Relaxed structures from a DFT study of the gas-phase insertion TaF5 + SiH2 → Ta(SiH2F)F4

They can include metastable forms and fragments. Learned potentials proposed many of the starting structures.

A free molecule (5 F, 2 H, 1 Si and 1 Ta atoms, singlet), relaxed in ωB97X-D3(BJ):
9
pbc="F F F"
Ta -0.923 -0.699 -0.399
F -0.175 -0.521 -2.107
F -0.583 -2.521 -0.317
F -1.293 -0.59 1.447
F -2.452 0.251 -0.85
F 2.077 1.215 -0.723
Si 1.055 0.795 0.443
H 0.484 2.033 1.033
H 1.81 0.037 1.473
